Computed properties of AgBi3As2Te2 (P-4m2)

AgBi3As2Te2 was built from AgIn3As2Te2 (P-4m2; itself a constructed crystal) by replacing In by Bi.

VASP relaxed the cell in r2SCAN, with PBE PAW potentials (As, Ag, Te, Bi_d), a 450 eV cutoff, Gaussian smearing of 0.1 eV. A copy was also relaxed with PBEsol (VASP) and optPBE-vdW (VASP).

Computing times, on virtual CPUs of a shared Intel Xeon server
Method | k-points | One run
r2SCAN (VASP) | 9×9×3 | not given
r2SCAN (GPAW) | 9×9×3 | 3.3 min on 8 CPUs
PBEsol (VASP) | 9×9×3 | not given
optPBE-vdW (VASP) | 9×9×3 | not given
revTPSS (VASP) | 9×9×3 | not given
HSE06 (VASP) | 5×5×2 | not given
One run is the wall time to compute the 8-atom cell from scratch, at fixed geometry with those k-points, plus any analysis of its bands, orbitals and charges, which differs between methods.

The cell's proportions changed by 26% as it relaxed. A machine-learned potential finds that this structure, once disturbed, distorts and gains at least 125 meV per atom. optPBE-vdW is a nonlocal van der Waals functional whose exchange was fitted to molecular dimers. The density of states is a broadened average over interpolated bands, and can be 20% or more from the value at the Fermi level itself.

Method | Formation energy (eV/atom) | Volume per atom (Å³) | Density of states at E_F (states/eV per atom)
r2SCAN | 0.096 | 36.43 | 0.31
PBEsol | 0.153 | 35.22 | 0.35
optPBE-vdW | 0.102 | 38.05 | 0.34

It has no band gap in r2SCAN. The machine-learned potential PET-MAD-S 1.6 has no result, as it relaxes the crystal to another structure.

In r2SCAN it is unstable against its elements.

The crystal is tetragonal (P-4m2). Its primitive cell in extended XYZ format, in Å:
8
Lattice="0 5.0111 0 0 0 5.0111 11.6064 0 0" pbc="T T T"
As 4.425 0 2.506
As 7.182 2.506 0
Ag 0 0 0
Bi 5.803 0 0
Bi 2.971 2.506 2.506
Bi 8.636 2.506 2.506
Te 10.333 0 2.506
Te 1.274 2.506 0